Relaxed structures: RbMgBi

Biaxial strain was applied to RbMgBi in the (110) plane. Positive strain is tensile. Indices refer to the conventional cell of the ordered crystal (P4/nmm). The atoms and the rest of the lattice relaxed, so that the only stress is the imposed one.

RbMgBi (P4/nmm), relaxed in LDA (our DFT code):
{"group": "P4/nmm", "origin": 2, "cell": {"a": 4.871, "c": 8.435}, "sites": [["Bi", "2c", 0.25, 0.25, 0.1991], ["Mg", "2a", 0.25, 0.75, 0], ["Rb", "2c", 0.25, 0.25, 0.65]]}

RbMgBi (P4/nmm), relaxed in TPSS (VASP):
{"group": "P4/nmm", "origin": 2, "cell": {"a": 5.02, "c": 8.815}, "sites": [["Bi", "2c", 0.25, 0.25, 0.1928], ["Mg", "2a", 0.25, 0.75, 0], ["Rb", "2c", 0.25, 0.25, 0.6554]]}

RbMgBi (P4/nmm), relaxed in mBEEF (VASP):
{"group": "P4/nmm", "origin": 2, "cell": {"a": 4.987, "c": 8.779}, "sites": [["Bi", "2c", 0.25, 0.25, 0.1908], ["Mg", "2a", 0.25, 0.75, 0], ["Rb", "2c", 0.25, 0.25, 0.6522]]}

RbMgBi (P4/nmm), relaxed in B1WC (VASP):
{"group": "P4/nmm", "origin": 2, "cell": {"a": 4.924, "c": 8.631}, "sites": [["Bi", "2c", 0.25, 0.25, 0.1953], ["Mg", "2a", 0.25, 0.75, 0], ["Rb", "2c", 0.25, 0.25, 0.6511]]}

RbMgBi (P4/nmm), -0.75% biaxial strain in the (110) plane, relaxed in HSE06 (our DFT code):
{"group": "Cmme", "cell": {"a": 6.986, "b": 7.062, "c": 8.674}, "sites": [["Bi", "4g", 0, 0.25, 0.806], ["Mg", "4a", 0.25, 0, 0], ["Rb", "4g", 0, 0.25, 0.3489]]}

RbMgBi (P4/nmm), -0.75% biaxial strain in the (110) plane, relaxed in PBEsol (VASP):
{"group": "Cmme", "cell": {"a": 6.935, "b": 7.013, "c": 8.557}, "sites": [["Bi", "4g", 0, 0.25, 0.8023], ["Mg", "4a", 0.25, 0, 0], ["Rb", "4g", 0, 0.25, 0.349]]}

RbMgBi (P4/nmm), -0.75% biaxial strain in the (110) plane, relaxed in r2SCAN (our DFT code):
{"group": "Cmme", "cell": {"a": 6.989, "b": 7.064, "c": 8.647}, "sites": [["Bi", "4g", 0, 0.25, 0.8056], ["Mg", "4a", 0.25, 0, 0], ["Rb", "4g", 0, 0.25, 0.3506]]}

RbMgBi (P4/nmm), -0.75% biaxial strain in the (110) plane, relaxed in LDA (our DFT code):
{"group": "Cmme", "cell": {"a": 6.837, "b": 6.914, "c": 8.371}, "sites": [["Bi", "4g", 0, 0.25, 0.7999], ["Mg", "4a", 0.25, 0, 0], ["Rb", "4g", 0, 0.25, 0.3506]]}

RbMgBi (P4/nmm), -0.75% biaxial strain in the (110) plane, relaxed in TPSS (VASP):
{"group": "Cmme", "cell": {"a": 7.046, "b": 7.122, "c": 8.75}, "sites": [["Bi", "4g", 0, 0.25, 0.806], ["Mg", "4a", 0.25, 0, 0], ["Rb", "4g", 0, 0.25, 0.3459]]}

RbMgBi (P4/nmm), -0.75% biaxial strain in the (110) plane, relaxed in mBEEF (VASP):
{"group": "Cmme", "cell": {"a": 6.999, "b": 7.078, "c": 8.713}, "sites": [["Bi", "4g", 0, 0.25, 0.8081], ["Mg", "4a", 0.25, 0, 0], ["Rb", "4g", 0, 0.25, 0.349]]}

RbMgBi (P4/nmm), -0.75% biaxial strain in the (110) plane, relaxed in B1WC (VASP):
{"group": "Cmme", "cell": {"a": 6.911, "b": 6.987, "c": 8.566}, "sites": [["Bi", "4g", 0, 0.25, 0.8036], ["Mg", "4a", 0.25, 0, 0], ["Rb", "4g", 0, 0.25, 0.35]]}

RbMgBi (P4/nmm), -1.5% biaxial strain in the (110) plane, relaxed in HSE06 (our DFT code):
{"group": "Cmme", "cell": {"a": 6.933, "b": 7.087, "c": 8.608}, "sites": [["Bi", "4g", 0, 0.25, 0.805], ["Mg", "4a", 0.25, 0, 0], ["Rb", "4g", 0, 0.25, 0.35]]}

RbMgBi (P4/nmm), -1.5% biaxial strain in the (110) plane, relaxed in PBEsol (VASP):
{"group": "Cmme", "cell": {"a": 6.883, "b": 7.038, "c": 8.492}, "sites": [["Bi", "4g", 0, 0.25, 0.8014], ["Mg", "4a", 0.25, 0, 0], ["Rb", "4g", 0, 0.25, 0.3499]]}

RbMgBi (P4/nmm), -1.5% biaxial strain in the (110) plane, relaxed in r2SCAN (our DFT code):
{"group": "Cmme", "cell": {"a": 6.936, "b": 7.089, "c": 8.581}, "sites": [["Bi", "4g", 0, 0.25, 0.8047], ["Mg", "4a", 0.25, 0, 0], ["Rb", "4g", 0, 0.25, 0.3516]]}

RbMgBi (P4/nmm), -1.5% biaxial strain in the (110) plane, relaxed in LDA (our DFT code):
{"group": "Cmme", "cell": {"a": 6.785, "b": 6.94, "c": 8.308}, "sites": [["Bi", "4g", 0, 0.25, 0.799], ["Mg", "4a", 0.25, 0, 0], ["Rb", "4g", 0, 0.25, 0.3512]]}

RbMgBi (P4/nmm), -1.5% biaxial strain in the (110) plane, relaxed in TPSS (VASP):
{"group": "Cmme", "cell": {"a": 6.992, "b": 7.146, "c": 8.684}, "sites": [["Bi", "4g", 0, 0.25, 0.8049], ["Mg", "4a", 0.25, 0, 0], ["Rb", "4g", 0, 0.25, 0.3471]]}

RbMgBi (P4/nmm), -1.5% biaxial strain in the (110) plane, relaxed in mBEEF (VASP):
{"group": "Cmme", "cell": {"a": 6.946, "b": 7.103, "c": 8.647}, "sites": [["Bi", "4g", 0, 0.25, 0.807], ["Mg", "4a", 0.25, 0, 0], ["Rb", "4g", 0, 0.25, 0.3501]]}

RbMgBi (P4/nmm), -1.5% biaxial strain in the (110) plane, relaxed in B1WC (VASP):
{"group": "Cmme", "cell": {"a": 6.859, "b": 7.012, "c": 8.501}, "sites": [["Bi", "4g", 0, 0.25, 0.8027], ["Mg", "4a", 0.25, 0, 0], ["Rb", "4g", 0, 0.25, 0.351]]}

RbMgBi (P4/nmm), -2.25% biaxial strain in the (110) plane, relaxed in HSE06 (our DFT code):
{"group": "Cmme", "cell": {"a": 6.88, "b": 7.113, "c": 8.543}, "sites": [["Bi", "4g", 0, 0.25, 0.8041], ["Mg", "4a", 0.25, 0, 0], ["Rb", "4g", 0, 0.25, 0.351]]}

RbMgBi (P4/nmm), -2.25% biaxial strain in the (110) plane, relaxed in PBEsol (VASP):
{"group": "Cmme", "cell": {"a": 6.83, "b": 7.065, "c": 8.427}, "sites": [["Bi", "4g", 0, 0.25, 0.8005], ["Mg", "4a", 0.25, 0, 0], ["Rb", "4g", 0, 0.25, 0.3507]]}

RbMgBi (P4/nmm), -2.25% biaxial strain in the (110) plane, relaxed in r2SCAN (our DFT code):
{"group": "Cmme", "cell": {"a": 6.883, "b": 7.114, "c": 8.516}, "sites": [["Bi", "4g", 0, 0.25, 0.8038], ["Mg", "4a", 0.25, 0, 0], ["Rb", "4g", 0, 0.25, 0.3525]]}

RbMgBi (P4/nmm), -2.25% biaxial strain in the (110) plane, relaxed in LDA (our DFT code):
{"group": "Cmme", "cell": {"a": 6.733, "b": 6.968, "c": 8.245}, "sites": [["Bi", "4g", 0, 0.25, 0.7982], ["Mg", "4a", 0.25, 0, 0], ["Rb", "4g", 0, 0.25, 0.3518]]}

RbMgBi (P4/nmm), -2.25% biaxial strain in the (110) plane, relaxed in TPSS (VASP):
{"group": "Cmme", "cell": {"a": 6.939, "b": 7.172, "c": 8.618}, "sites": [["Bi", "4g", 0, 0.25, 0.8039], ["Mg", "4a", 0.25, 0, 0], ["Rb", "4g", 0, 0.25, 0.3483]]}

RbMgBi (P4/nmm), -2.25% biaxial strain in the (110) plane, relaxed in mBEEF (VASP):
{"group": "Cmme", "cell": {"a": 6.893, "b": 7.129, "c": 8.581}, "sites": [["Bi", "4g", 0, 0.25, 0.806], ["Mg", "4a", 0.25, 0, 0], ["Rb", "4g", 0, 0.25, 0.351]]}

RbMgBi (P4/nmm), -2.25% biaxial strain in the (110) plane, relaxed in B1WC (VASP):
{"group": "Cmme", "cell": {"a": 6.807, "b": 7.037, "c": 8.436}, "sites": [["Bi", "4g", 0, 0.25, 0.8018], ["Mg", "4a", 0.25, 0, 0], ["Rb", "4g", 0, 0.25, 0.3519]]}

RbMgBi (P4/nmm), -2.25% biaxial strain in the (110) plane, other dimensions held, relaxed in HSE06 (our DFT code):
{"group": "Cmme", "cell": {"a": 6.88, "b": 7.039, "c": 8.543}, "sites": [["Bi", "4g", 0, 0.25, 0.8033], ["Mg", "4a", 0.25, 0, 0], ["Rb", "4g", 0, 0.25, 0.3517]]}

RbMgBi (P4/nmm), -2.25% biaxial strain in the (110) plane, other dimensions held, relaxed in PBEsol (VASP):
{"group": "Cmme", "cell": {"a": 6.83, "b": 6.988, "c": 8.427}, "sites": [["Bi", "4g", 0, 0.25, 0.7996], ["Mg", "4a", 0.25, 0, 0], ["Rb", "4g", 0, 0.25, 0.3515]]}

RbMgBi (P4/nmm), -2.25% biaxial strain in the (110) plane, other dimensions held, relaxed in r2SCAN (our DFT code):
{"group": "Cmme", "cell": {"a": 6.883, "b": 7.041, "c": 8.516}, "sites": [["Bi", "4g", 0, 0.25, 0.803], ["Mg", "4a", 0.25, 0, 0], ["Rb", "4g", 0, 0.25, 0.3532]]}

RbMgBi (P4/nmm), -2.25% biaxial strain in the (110) plane, other dimensions held, relaxed in LDA (our DFT code):
{"group": "Cmme", "cell": {"a": 6.733, "b": 6.888, "c": 8.245}, "sites": [["Bi", "4g", 0, 0.25, 0.7973], ["Mg", "4a", 0.25, 0, 0], ["Rb", "4g", 0, 0.25, 0.3526]]}

RbMgBi (P4/nmm), -2.25% biaxial strain in the (110) plane, other dimensions held, relaxed in TPSS (VASP):
{"group": "Cmme", "cell": {"a": 6.939, "b": 7.099, "c": 8.618}, "sites": [["Bi", "4g", 0, 0.25, 0.8031], ["Mg", "4a", 0.25, 0, 0], ["Rb", "4g", 0, 0.25, 0.349]]}

RbMgBi (P4/nmm), -2.25% biaxial strain in the (110) plane, other dimensions held, relaxed in mBEEF (VASP):
{"group": "Cmme", "cell": {"a": 6.893, "b": 7.052, "c": 8.581}, "sites": [["Bi", "4g", 0, 0.25, 0.805], ["Mg", "4a", 0.25, 0, 0], ["Rb", "4g", 0, 0.25, 0.3518]]}

RbMgBi (P4/nmm), -2.25% biaxial strain in the (110) plane, other dimensions held, relaxed in B1WC (VASP):
{"group": "Cmme", "cell": {"a": 6.807, "b": 6.964, "c": 8.436}, "sites": [["Bi", "4g", 0, 0.25, 0.8009], ["Mg", "4a", 0.25, 0, 0], ["Rb", "4g", 0, 0.25, 0.3527]]}
